Relaxed surfaces of Rh2TaGa (Fm-3m)

Miller indices refer to the conventional cell with roughly a = 6.2 Å. A slab's termination, or an adsorbate's site, needn't be the most stable one. Unless it was free, the lattice is the bulk crystal's, which may come from another functional.

A (110) slab (7 Ga, 14 Rh and 7 Ta atoms), relaxed in PBEsol with the first 12 atoms held:
28
Lattice="4.3642 0 0 0 6.1719 0 0 0 27.9925" pbc="T T F"
Ta 0 0 11.814
Rh 2.182 1.543 11.814
Ga 0 3.086 11.814
Rh 2.182 4.629 11.814
Ga 2.182 0 13.996
Rh 0 1.543 13.996
Ta 2.182 3.086 13.996
Rh 0 4.629 13.996
Ta 0 0 16.178
Rh 2.182 1.543 16.178
Ga 0 3.086 16.178
Rh 2.182 4.629 16.178
Ga 0 3.086 7.29
Ta 0 0 7.506
Rh 2.182 1.528 7.599
Rh 2.182 4.644 7.599
Rh 0 1.528 9.646
Ta 2.182 3.086 9.583
Rh 0 4.643 9.646
Ga 2.182 0 9.651
Ga 2.182 0 18.341
Rh 0 1.528 18.346
Rh 0 4.643 18.346
Ta 2.182 3.086 18.409
Rh 2.182 1.528 20.394
Rh 2.182 4.644 20.394
Ta 0 0 20.487
Ga 0 3.086 20.702

A (111) slab (8 Ga, 16 Rh and 8 Ta atoms), relaxed in PBEsol with the first 14 atoms held:
32
Lattice="4.3642 0 0 0 7.559 0 0 0 29.1533" pbc="T T F"
Rh 0 0 11.904
Rh 2.182 3.779 11.904
Ta 0 2.52 12.795
Ta 2.182 6.299 12.795
Rh 2.182 1.26 13.686
Rh 0 5.039 13.686
Ga 0 0 14.577
Ga 2.182 3.779 14.577
Rh 0 2.52 15.468
Rh 2.182 6.299 15.468
Ta 2.182 1.26 16.358
Ta 0 5.039 16.358
Rh 0 0 17.249
Rh 2.182 3.779 17.249
Ga 0 2.55 7.685
Rh 2.182 1.392 8.64
Rh 0 5.041 8.613
Ta 0 0.03 9.132
Ta 2.182 3.861 9.139
Rh 2.182 6.37 10.115
Rh 0 2.522 10.294
Ga 2.182 1.252 11.075
Ga 0 5.075 11.053
Ga 0 2.527 18.079
Ga 2.182 6.264 18.1
Rh 2.182 1.257 18.859
Rh 0 4.969 19.039
Ta 2.182 3.75 20.021
Ta 0 7.477 20.015
Rh 0 2.388 20.513
Rh 2.182 6.298 20.54
Ga 2.182 1.23 21.468

A (331) slab (16 Ga, 32 Rh and 16 Ta atoms), relaxed in PBEsol with the first 22 atoms held:
64
Lattice="8.7284 0 0 2.1821 9.5115 0 0 0 26.2274" pbc="T T F"
Rh 2.182 5.507 11.344
Rh 6.546 5.507 11.344
Ga 4.364 4.005 11.698
Ga 8.728 4.005 11.698
Rh 2.182 2.503 12.052
Rh 6.546 2.503 12.052
Ta 4.364 1.001 12.406
Ta 8.728 1.001 12.406
Rh 4.364 9.011 12.76
Rh 8.728 9.011 12.76
Ga 2.182 7.509 13.114
Ga 6.546 7.509 13.114
Rh 4.364 6.007 13.468
Rh 8.728 6.007 13.468
Ta 2.182 4.505 13.822
Ta 6.546 4.505 13.822
Rh 4.364 3.004 14.176
Rh 8.728 3.004 14.176
Ga 2.182 1.502 14.53
Ga 6.546 1.502 14.53
Rh 0 0 14.884
Rh 4.364 0 14.884
Ga 4.36 2.744 7.588
Rh 2.221 1.306 8.071
Rh 6.504 1.313 8.069
Ta 6.544 9.435 8.263
Ta 2.18 9.462 8.26
Ga 2.178 6.409 8.718
Ga 6.547 6.422 8.714
Rh 4.339 7.906 8.681
Rh 8.749 7.93 8.676
Rh 4.365 4.887 9.349
Ta 2.157 3.486 9.429
Ta 6.568 3.488 9.423
Rh 8.725 4.978 9.369
Rh 8.728 1.977 9.866
Rh 4.363 1.962 10.067
Ga 2.163 0.459 10.348
Ga 6.564 0.464 10.348
Rh 2.179 8.483 10.694
Rh 6.546 8.499 10.678
Ta 4.366 6.968 10.954
Ta 8.726 6.973 10.956
Ta 8.731 8.045 15.272
Ta 4.363 8.05 15.274
Rh 2.183 6.519 15.549
Rh 6.549 6.535 15.533
Ga 4.383 5.048 15.879
Ga 8.711 5.043 15.88
Rh 2.183 3.545 16.161
Rh 6.546 3.53 16.361
Ta 4.389 2.021 16.799
Ta 8.707 2.019 16.805
Rh 6.55 0.529 16.858
Rh 2.181 0.62 16.879
Rh 4.389 7.112 17.547
Ga 2.182 8.597 17.513
Ga 6.551 8.609 17.509
Rh 8.708 7.088 17.551
Ta 2.184 5.583 17.965
Ta 6.548 5.556 17.968
Rh 4.326 4.2 18.156
Rh 8.771 4.193 18.159
Ga 2.186 2.762 18.639

A (211) slab (9 Ga, 18 Rh and 9 Ta atoms), relaxed in PBEsol with the first 12 atoms held:
36
Lattice="4.3642 0 0 0 10.69 0 0 0 24.9786" pbc="T T F"
Ta 0 0 11.229
Rh 0 2.673 11.229
Ga 0 5.345 11.229
Rh 0 8.018 11.229
Ga 2.182 1.782 12.489
Rh 2.182 4.454 12.489
Ta 2.182 7.127 12.489
Rh 2.182 9.799 12.489
Rh 0 0.891 13.749
Ta 0 3.563 13.749
Rh 0 6.236 13.749
Ga 0 8.908 13.749
Rh 2.182 3.485 7.484
Ga 2.182 6.136 7.486
Rh 2.182 8.719 7.614
Ta 2.182 0.784 7.676
Ga 0 2.479 8.211
Ta 0 7.696 8.548
Rh 0 10.482 8.576
Rh 0 5.102 8.69
Ta 2.182 3.743 9.83
Ga 2.182 9.066 10.006
Rh 2.182 1.002 10.092
Rh 2.182 6.406 10.083
Rh 2.182 2.561 14.886
Rh 2.182 7.848 14.896
Ga 2.182 5.187 14.973
Ta 2.182 10.51 15.149
Rh 0 9.151 16.288
Rh 0 3.771 16.402
Ta 0 6.557 16.431
Ga 0 1.084 16.767
Ta 2.182 2.779 17.303
Rh 2.182 5.534 17.364
Rh 2.182 0.078 17.495
Ga 2.182 8.117 17.492
